Relaxed structures from a DFT study of Mg on Si's site at the Frank partial of interstitial type in Si (Fd-3m)

They can include metastable forms and reference structures, such as a clean host or a free molecule. Learned potentials proposed many of the starting structures, and made any amorphous part.

The defect in the dipole's cell (MgSi623, charge +2), relaxed in r2SCAN:
624
Lattice="20.0514 -20.3168 -0.0005 20.2121 20.3168 -0.0013 0 0 15.3992" pbc="T T T"
Si 23.075 -12.943 -0.002
Si 25.357 -12.387 0.023
Si 18.651 -9.758 0.022
Si 14.121 -9.16 0.011
Si 20.902 -9.006 0.038
Si 14.141 -6.769 0.046
Si 32.33 -4.033 0.002
Si 25.564 6.795 0.032
Si 18.801 9.012 0.036
Si 25.582 9.187 -0.001
Si 21.049 9.766 0.014
Si 14.34 12.378 0.021
Si 25.375 -10.041 0.054
Si 27.664 -9.516 0.09
Si 27.662 -7.13 0.097
Si 20.935 -6.653 0.071
Si 29.924 -6.541 0.095
Si 23.218 -5.962 0.085
Si 16.376 -5.897 0.066
Si 29.987 -4.123 0.115
Si 23.274 -3.586 0.113
Si 16.391 -3.517 0.113
Si 25.575 -2.888 0.127
Si 11.803 -2.814 0.122
Si 18.671 -2.739 0.117
Mg 30.646 -0.132 0.122
Si 21.044 2.749 0.112
Si 27.919 2.879 0.113
Si 23.321 3.533 0.098
Si 16.455 3.596 0.131
Si 23.333 5.914 0.055
Si 16.498 5.97 0.093
Si 9.772 6.559 0.128
Si 18.776 6.662 0.071
Si 12.041 7.134 0.112
Si 12.037 9.519 0.092
Si 14.327 10.036 0.055
Si 25.625 -0.474 0.194
Si 18.724 -0.368 0.178
Si 21.004 0.377 0.169
Si 14.166 2.89 0.162
Si 9.755 4.159 0.177
Si 27.904 0.384 0.294
Si 14.178 0.47 0.274
Si 11.914 -0.297 0.427
Si 8.292 -1.339 1.478
Si 6.004 -1.134 1.605
Si 31.547 1.607 1.644
Si 33.762 -1.13 1.702
Si 5.945 1.129 1.672
Si 33.758 1.146 1.716
Si 37.77 1.974 1.741
Si 22.072 18.35 1.742
Si 19.714 -19.145 1.762
Si 6.383 -4.765 1.845
Si 8.502 -3.635 1.844
Si 35.868 -1.957 1.793
Si 3.834 1.961 1.751
Si 22.128 16.008 1.841
Si 19.92 19.159 1.763
Si 24.11 -16.055 1.882
Si 17.543 -15.999 1.851
Si 19.742 -15.204 1.867
Si 13.106 -13.151 1.889
Si 26.438 -13.246 1.948
Si 19.748 -12.871 1.906
Si 15.283 -12.202 1.902
Si 21.984 -12.141 1.925
Si 15.288 -9.852 1.934
Si 10.811 -9.569 1.898
Si 10.861 -7.189 1.894
Si 33.366 -4.803 1.948
Si 35.649 -4.26 1.887
Si 31.218 3.834 1.934
Si 6.357 4.743 1.907
Si 33.344 4.856 1.868
Si 28.84 7.224 1.889
Si 22.197 9.029 1.942
Si 28.888 9.603 1.894
Si 24.423 9.891 1.921
Si 17.708 12.143 1.921
Si 24.432 12.248 1.888
Si 19.942 12.876 1.898
Si 26.613 13.226 1.869
Si 19.936 15.207 1.86
Si 28.739 -10.438 2.021
Si 22.012 -9.805 1.961
Si 24.289 -9.177 1.981
Si 17.514 -9.004 1.951
Si 31.002 -7.485 2.015
Si 24.318 -6.812 2.009
Si 17.533 -6.645 1.987
Si 26.601 -6.197 2.026
Si 12.983 -6.03 1.974
Si 19.797 -5.873 1.999
Si 26.657 -3.789 2.05
Si 12.972 -3.595 2.036
Si 19.834 -3.511 2.034
Si 22.128 -2.782 2.041
Si 15.234 -2.737 2.045
Si 24.484 2.756 2.025
Si 19.888 3.525 2.033
Si 26.729 3.634 2.019
Si 19.919 5.888 1.997
Si 26.721 6.066 1.963
Si 13.107 6.201 2.041
Si 22.18 6.667 1.976
Si 15.39 6.814 2.015
Si 8.694 7.496 2.038
Si 15.413 9.175 1.983
Si 17.688 9.808 1.958
Si 10.957 10.445 2.016
Si 13.272 13.203 1.969
Si 28.941 -3.146 2.088
Si 22.181 -0.407 2.079
Si 17.58 0.417 2.109
Si 24.47 0.357 2.106
Si 17.6 2.792 2.056
Si 10.788 3.153 2.136
Si 13.07 3.794 2.078
Si 15.31 -0.343 2.17
Si 28.883 -0.701 2.379
Si 10.871 0.715 2.428
Si 8.815 -0.068 3.342
Si 30.92 0.142 3.334
Si 5.024 -1.924 3.552
Si 32.551 -1.572 3.616
Si 7.138 1.596 3.596
Si 34.726 1.943 3.636
Si 20.736 -18.341 3.694
Si 2.866 -1.155 3.659
Si 36.865 -1.145 3.709
Si 2.826 1.16 3.676
Si 36.86 1.17 3.709
Si 18.944 18.341 3.708
Si 20.819 -15.998 3.789
Si 23.04 -15.26 3.81
Si 16.472 -15.222 3.79
Si 16.436 -12.899 3.824
Si 23.073 -12.944 3.848
Si 18.648 -12.093 3.838
Si 11.959 -10.215 3.83
Si 9.712 -6.537 3.809
Si 5.18 -4.214 3.76
Si 9.729 -4.146 3.793
Si 32.268 -3.869 3.824
Si 7.435 3.883 3.83
Si 29.945 4.243 3.842
Si 34.521 4.237 3.781
Si 29.973 6.614 3.83
Si 32.125 7.741 3.814
Si 27.741 10.258 3.82
Si 21.054 12.107 3.827
Si 27.787 12.623 3.799
Si 16.624 12.941 3.848
Si 23.264 12.921 3.808
Si 23.224 15.242 3.771
Si 16.656 15.256 3.813
Si 18.873 15.999 3.788
Si 25.356 -12.388 3.873
Si 25.374 -10.043 3.904
Si 18.655 -9.752 3.873
Si 27.662 -9.517 3.942
Si 14.123 -9.156 3.862
Si 20.903 -9.004 3.889
Si 14.142 -6.766 3.897
Si 20.932 -6.653 3.922
Si 23.212 -5.965 3.936
Si 16.378 -5.895 3.916
Si 27.904 2.863 3.949
Si 23.32 3.531 3.944
Si 23.332 5.913 3.903
Si 16.497 5.97 3.942
Si 18.776 6.662 3.919
Si 25.561 6.798 3.883
Si 18.801 9.012 3.885
Si 25.581 9.189 3.851
Si 12.036 9.52 3.94
Si 21.048 9.766 3.863
Si 14.33 10.024 3.914
Si 14.349 12.361 3.888
Si 27.662 -7.132 3.951
Si 29.93 -6.555 3.957
Si 29.953 -4.154 3.995
Si 23.264 -3.588 3.965
Si 16.393 -3.516 3.961
Si 25.554 -2.881 3.981
Si 11.803 -2.814 3.972
Si 18.674 -2.738 3.963
Si 18.734 -0.368 4.017
Si 21.019 0.377 4.001
Si 21.044 2.749 3.958
Si 14.165 2.889 4.01
Si 16.454 3.595 3.978
Si 9.753 4.158 4.027
Si 9.771 6.557 3.978
Si 12.039 7.135 3.961
Si 25.557 -0.457 4.079
Si 14.177 0.469 4.121
Si 27.815 0.338 4.214
Si 11.914 -0.298 4.275
Si 8.286 -1.339 5.328
Si 31.39 1.367 5.339
Si 5.997 -1.134 5.458
Si 33.742 -1.11 5.547
Si 5.93 1.129 5.528
Si 33.677 1.156 5.502
Si 19.765 -19.147 5.642
Si 35.848 -1.954 5.62
Si 3.814 1.958 5.613
Si 37.842 1.986 5.638
Si 22.089 18.346 5.602
Si 19.943 19.158 5.629
Si 24.105 -16.058 5.734
Si 17.562 -15.989 5.712
Si 19.756 -15.199 5.725
Si 13.084 -13.198 5.733
Si 10.861 -7.185 5.746
Si 6.382 -4.764 5.697
Si 33.336 -4.741 5.749
Si 35.634 -4.258 5.729
Si 8.501 -3.635 5.694
Si 31.19 3.666 5.707
Si 33.309 4.791 5.707
Si 24.43 12.252 5.738
Si 26.613 13.227 5.72
Si 19.943 15.205 5.716
Si 22.136 16.005 5.694
Si 26.436 -13.248 5.799
Si 19.754 -12.867 5.761
Si 15.267 -12.227 5.752
Si 21.988 -12.14 5.778
Si 15.278 -9.869 5.784
Si 22.012 -9.805 5.812
Si 10.811 -9.564 5.753
Si 24.288 -9.179 5.831
Si 17.506 -9.015 5.801
Si 17.525 -6.653 5.837
Si 12.985 -6.029 5.825
Si 19.788 -5.88 5.85
Si 6.353 4.741 5.758
Si 19.917 5.888 5.845
Si 26.716 6.064 5.812
Si 22.177 6.668 5.824
Si 28.825 7.25 5.756
Si 22.196 9.03 5.79
Si 15.417 9.167 5.837
Si 28.882 9.622 5.755
Si 17.69 9.805 5.809
Si 24.42 9.896 5.77
Si 17.713 12.14 5.774
Si 19.947 12.874 5.751
Si 13.259 13.246 5.794
Si 28.739 -10.44 5.871
Si 31.003 -7.495 5.871
Si 24.312 -6.816 5.859
Si 26.593 -6.2 5.877
Si 26.632 -3.792 5.902
Si 12.974 -3.594 5.886
Si 19.823 -3.517 5.885
Si 28.909 -3.146 5.945
Si 22.112 -2.786 5.892
Si 15.236 -2.737 5.894
Si 22.138 -0.41 5.94
Si 17.599 2.791 5.903
Si 24.47 2.754 5.877
Si 19.885 3.524 5.879
Si 26.724 3.624 5.863
Si 13.07 3.793 5.927
Si 13.107 6.2 5.889
Si 15.392 6.808 5.867
Si 8.692 7.494 5.888
Si 10.958 10.439 5.869
Si 15.312 -0.343 6.014
Si 17.582 0.416 5.95
Si 24.404 0.356 5.973
Si 10.789 3.152 5.986
Si 28.826 -0.704 6.211
Si 10.875 0.714 6.276
Si 8.819 -0.068 7.189
Si 30.859 0.077 7.172
Si 5.025 -1.923 7.409
Si 7.145 1.597 7.44
Si 32.531 -1.588 7.455
Si 2.867 -1.155 7.523
Si 36.837 -1.146 7.544
Si 36.795 1.17 7.532
Si 34.644 1.939 7.457
Si 20.73 -18.343 7.589
Si 20.819 -16 7.649
Si 16.46 -15.23 7.64
Si 5.18 -4.213 7.614
Si 9.73 -4.144 7.643
Si 2.822 1.159 7.553
Si 29.958 4.179 7.645
Si 34.502 4.233 7.628
Si 23.225 15.242 7.627
Si 18.865 16.003 7.633
Si 18.924 18.346 7.554
Si 23.039 -15.261 7.664
Si 16.428 -12.907 7.674
Si 23.072 -12.946 7.701
Si 25.354 -12.39 7.725
Si 18.64 -12.099 7.688
Si 11.959 -10.229 7.678
Si 18.649 -9.758 7.724
Si 14.12 -9.164 7.712
Si 20.898 -9.009 7.74
Si 14.14 -6.772 7.747
Si 9.711 -6.535 7.66
Si 32.257 -3.881 7.668
Si 7.436 3.884 7.678
Si 29.985 6.571 7.657
Si 25.553 6.805 7.727
Si 32.123 7.721 7.66
Si 18.803 9.01 7.736
Si 25.576 9.194 7.698
Si 21.05 9.764 7.715
Si 27.735 10.266 7.678
Si 21.055 12.105 7.68
Si 14.341 12.384 7.716
Si 27.785 12.629 7.655
Si 16.622 12.944 7.693
Si 23.265 12.92 7.662
Si 16.649 15.259 7.654
Si 25.371 -10.046 7.755
Si 27.66 -9.521 7.792
Si 27.656 -7.137 7.8
Si 20.925 -6.658 7.772
Si 29.924 -6.559 7.807
Si 23.204 -5.971 7.786
Si 16.374 -5.899 7.767
Si 29.938 -4.158 7.837
Si 23.247 -3.595 7.816
Si 16.389 -3.52 7.813
Si 25.531 -2.886 7.832
Si 11.805 -2.814 7.822
Si 18.668 -2.741 7.815
Si 21.033 2.749 7.807
Si 27.888 2.841 7.793
Si 23.305 3.536 7.79
Si 16.457 3.591 7.83
Si 23.325 5.916 7.753
Si 16.5 5.964 7.792
Si 9.773 6.558 7.827
Si 18.777 6.659 7.77
Si 12.041 7.133 7.811
Si 12.038 9.517 7.79
Si 14.327 10.039 7.753
Si 25.513 -0.463 7.926
Si 18.712 -0.369 7.87
Si 20.983 0.377 7.854
Si 14.167 2.889 7.86
Si 9.754 4.158 7.877
Si 27.766 0.313 8.043
Si 14.182 0.469 7.971
Si 11.918 -0.298 8.124
Si 31.372 1.36 9.133
Si 8.295 -1.337 9.177
Si 6.007 -1.134 9.309
Si 33.722 -1.12 9.391
Si 5.953 1.129 9.378
Si 33.648 1.146 9.356
Si 19.676 -19.146 9.506
Si 6.383 -4.761 9.549
Si 8.503 -3.633 9.545
Si 35.832 -1.954 9.466
Si 3.844 1.96 9.462
Si 37.718 1.967 9.511
Si 31.177 3.651 9.544
Si 22.127 16.009 9.544
Si 22.066 18.351 9.455
Si 19.911 19.159 9.484
Si 24.112 -16.055 9.586
Si 17.535 -16.005 9.567
Si 19.736 -15.21 9.577
Si 13.079 -13.213 9.585
Si 26.439 -13.246 9.649
Si 19.741 -12.878 9.612
Si 15.26 -12.235 9.602
Si 21.978 -12.147 9.628
Si 15.274 -9.876 9.635
Si 10.81 -9.573 9.599
Si 10.86 -7.192 9.595
Si 33.34 -4.752 9.588
Si 35.633 -4.259 9.574
Si 6.358 4.743 9.608
Si 33.298 4.773 9.563
Si 28.837 7.216 9.591
Si 22.196 9.028 9.643
Si 28.887 9.598 9.597
Si 24.421 9.892 9.623
Si 17.709 12.144 9.622
Si 24.431 12.249 9.59
Si 19.942 12.877 9.6
Si 13.261 13.238 9.638
Si 26.611 13.231 9.573
Si 19.934 15.208 9.564
Si 28.741 -10.439 9.721
Si 22.005 -9.812 9.662
Si 24.281 -9.186 9.681
Si 17.502 -9.02 9.652
Si 31.004 -7.497 9.718
Si 24.304 -6.823 9.708
Si 17.523 -6.658 9.688
Si 26.585 -6.209 9.727
Si 12.983 -6.032 9.675
Si 19.785 -5.883 9.701
Si 26.616 -3.806 9.746
Si 12.973 -3.596 9.737
Si 19.819 -3.52 9.738
Si 22.106 -2.788 9.746
Si 15.234 -2.739 9.746
Si 24.453 2.757 9.718
Si 19.887 3.524 9.735
Si 26.699 3.641 9.687
Si 19.918 5.887 9.698
Si 26.708 6.07 9.65
Si 13.108 6.199 9.739
Si 22.178 6.666 9.678
Si 15.392 6.81 9.712
Si 8.695 7.496 9.737
Si 15.415 9.17 9.676
Si 17.689 9.807 9.658
Si 10.96 10.438 9.717
Si 28.888 -3.162 9.784
Si 22.109 -0.412 9.786
Si 17.58 0.416 9.811
Si 24.36 0.36 9.807
Si 17.6 2.791 9.758
Si 10.79 3.152 9.835
Si 13.072 3.793 9.777
Si 15.31 -0.344 9.87
Si 28.78 -0.72 10.014
Si 10.879 0.715 10.125
Si 30.82 0.035 10.933
Si 8.826 -0.071 11.041
Si 5.026 -1.923 11.255
Si 32.506 -1.609 11.297
Si 7.155 1.597 11.294
Si 20.739 -18.343 11.406
Si 2.869 -1.156 11.364
Si 36.793 -1.152 11.409
Si 2.829 1.158 11.382
Si 36.658 1.161 11.431
Si 34.444 1.872 11.416
Si 18.891 18.35 11.411
Si 20.819 -16 11.494
Si 16.428 -15.256 11.495
Si 23.039 -15.259 11.512
Si 16.409 -12.927 11.527
Si 23.074 -12.944 11.549
Si 18.626 -12.111 11.539
Si 11.959 -10.231 11.527
Si 9.711 -6.537 11.507
Si 5.178 -4.213 11.463
Si 9.731 -4.145 11.492
Si 32.265 -3.904 11.506
Si 7.439 3.885 11.529
Si 29.952 4.16 11.49
Si 34.464 4.186 11.495
Si 29.992 6.559 11.507
Si 32.12 7.718 11.508
Si 27.74 10.257 11.519
Si 21.052 12.106 11.528
Si 27.787 12.622 11.499
Si 16.619 12.945 11.544
Si 23.263 12.921 11.51
Si 23.223 15.242 11.473
Si 16.642 15.262 11.506
Si 18.857 16.005 11.484
Si 25.356 -12.389 11.574
Si 25.374 -10.043 11.604
Si 18.643 -9.767 11.574
Si 27.661 -9.518 11.641
Si 14.119 -9.166 11.561
Si 20.894 -9.014 11.59
Si 27.661 -7.134 11.648
Si 14.14 -6.773 11.597
Si 20.924 -6.662 11.623
Si 23.204 -5.971 11.637
Si 16.374 -5.9 11.617
Si 27.857 2.872 11.609
Si 23.318 3.533 11.65
Si 23.33 5.913 11.606
Si 16.498 5.97 11.642
Si 18.776 6.661 11.62
Si 25.561 6.795 11.582
Si 18.801 9.012 11.585
Si 25.581 9.187 11.55
Si 12.038 9.516 11.64
Si 21.048 9.766 11.565
Si 14.329 10.027 11.597
Si 14.344 12.365 11.557
Si 29.928 -6.561 11.654
Si 29.95 -4.16 11.67
Si 23.251 -3.597 11.669
Si 16.389 -3.52 11.664
Si 25.539 -2.887 11.681
Si 11.805 -2.813 11.671
Si 18.669 -2.74 11.668
Si 25.463 -0.469 11.745
Si 18.72 -0.369 11.73
Si 20.998 0.377 11.721
Si 21.041 2.748 11.664
Si 14.167 2.89 11.711
Si 16.455 3.595 11.68
Si 9.756 4.159 11.727
Si 9.773 6.558 11.677
Si 12.041 7.133 11.661
Si 27.667 0.381 11.773
Si 14.18 0.47 11.823
Si 11.917 -0.297 11.976
Si 8.295 -1.34 13.027
Si 30.942 1.146 13.03
Si 6.006 -1.134 13.156
Si 5.947 1.129 13.223
Si 19.716 -19.149 13.321
Si 35.763 -1.943 13.326
Si 33.608 -1.176 13.3
Si 33.322 1.073 13.321
Si 3.835 1.96 13.303
Si 37.774 1.969 13.307
Si 22.074 18.347 13.296
Si 19.923 19.156 13.319
Si 24.111 -16.056 13.433
Si 17.544 -16.003 13.408
Si 19.741 -15.203 13.421
Si 10.81 -9.569 13.447
Si 10.86 -7.189 13.443
Si 6.383 -4.765 13.396
Si 33.345 -4.795 13.428
Si 35.625 -4.256 13.426
Si 8.503 -3.636 13.394
Si 31.091 3.529 13.409
Si 33.236 4.726 13.408
Si 33.263 7.075 13.435
Si 28.843 7.223 13.437
Si 28.888 9.601 13.443
Si 24.431 12.248 13.438
Si 19.941 12.877 13.449
Si 26.613 13.226 13.419
Si 19.933 15.209 13.411
Si 22.128 16.006 13.392
Si 26.438 -13.247 13.498
Si 19.749 -12.87 13.458
Si 15.24 -12.252 13.451
Si 21.987 -12.137 13.476
Si 15.267 -9.887 13.484
Si 22.018 -9.798 13.511
Si 24.298 -9.165 13.53
Si 17.497 -9.025 13.501
Si 17.522 -6.66 13.538
Si 12.983 -6.03 13.523
Si 6.358 4.742 13.457
Si 19.918 5.888 13.548
Si 26.724 6.061 13.509
Si 22.179 6.667 13.528
Si 22.197 9.029 13.492
Si 15.413 9.175 13.53
Si 17.688 9.807 13.507
Si 24.422 9.892 13.472
Si 17.708 12.143 13.47
Si 13.263 13.207 13.477
Si 28.738 -10.442 13.569
Si 31 -7.5 13.568
Si 24.333 -6.795 13.556
Si 26.624 -6.167 13.573
Si 19.786 -5.883 13.551
Si 26.696 -3.739 13.592
Si 12.972 -3.595 13.586
Si 19.823 -3.519 13.588
Si 29 -3.043 13.595
Si 22.114 -2.787 13.598
Si 15.234 -2.737 13.596
Si 28.905 -0.48 13.619
Si 17.599 2.793 13.607
Si 24.481 2.755 13.58
Si 19.887 3.525 13.585
Si 26.737 3.625 13.565
Si 13.071 3.794 13.627
Si 13.108 6.201 13.59
Si 15.391 6.814 13.565
Si 8.694 7.493 13.586
Si 10.957 10.435 13.567
Si 22.146 -0.411 13.653
Si 15.31 -0.343 13.721
Si 17.579 0.418 13.662
Si 24.418 0.357 13.684
Si 10.79 3.153 13.686
Si 10.876 0.715 13.976
Si 8.822 -0.07 14.89
Si 5.026 -1.924 15.102
Si 7.149 1.597 15.141
Si 34.559 1.914 15.13
Si 20.739 -18.342 15.245
Si 2.869 -1.156 15.209
Si 36.808 -1.152 15.236
Si 2.829 1.159 15.227
Si 36.736 1.164 15.202
Si 18.903 18.348 15.243
Si 20.821 -15.999 15.339
Si 16.437 -15.241 15.331
Si 5.179 -4.214 15.31
Si 9.73 -4.146 15.342
Si 32.536 -1.775 15.26
Si 34.472 4.215 15.316
Si 27.788 12.621 15.348
Si 23.224 15.242 15.322
Si 18.859 16.005 15.331
Si 23.041 -15.258 15.359
Si 16.42 -12.913 15.369
Si 18.636 -12.101 15.384
Si 11.961 -10.222 15.374
Si 9.711 -6.537 15.357
Si 7.437 3.884 15.378
Si 29.989 4.181 15.383
Si 29.996 6.575 15.354
Si 32.124 7.731 15.362
Si 27.741 10.256 15.368
Si 21.053 12.106 15.377
Si 16.619 12.945 15.392
Si 23.264 12.92 15.359
Si 16.643 15.26 15.354
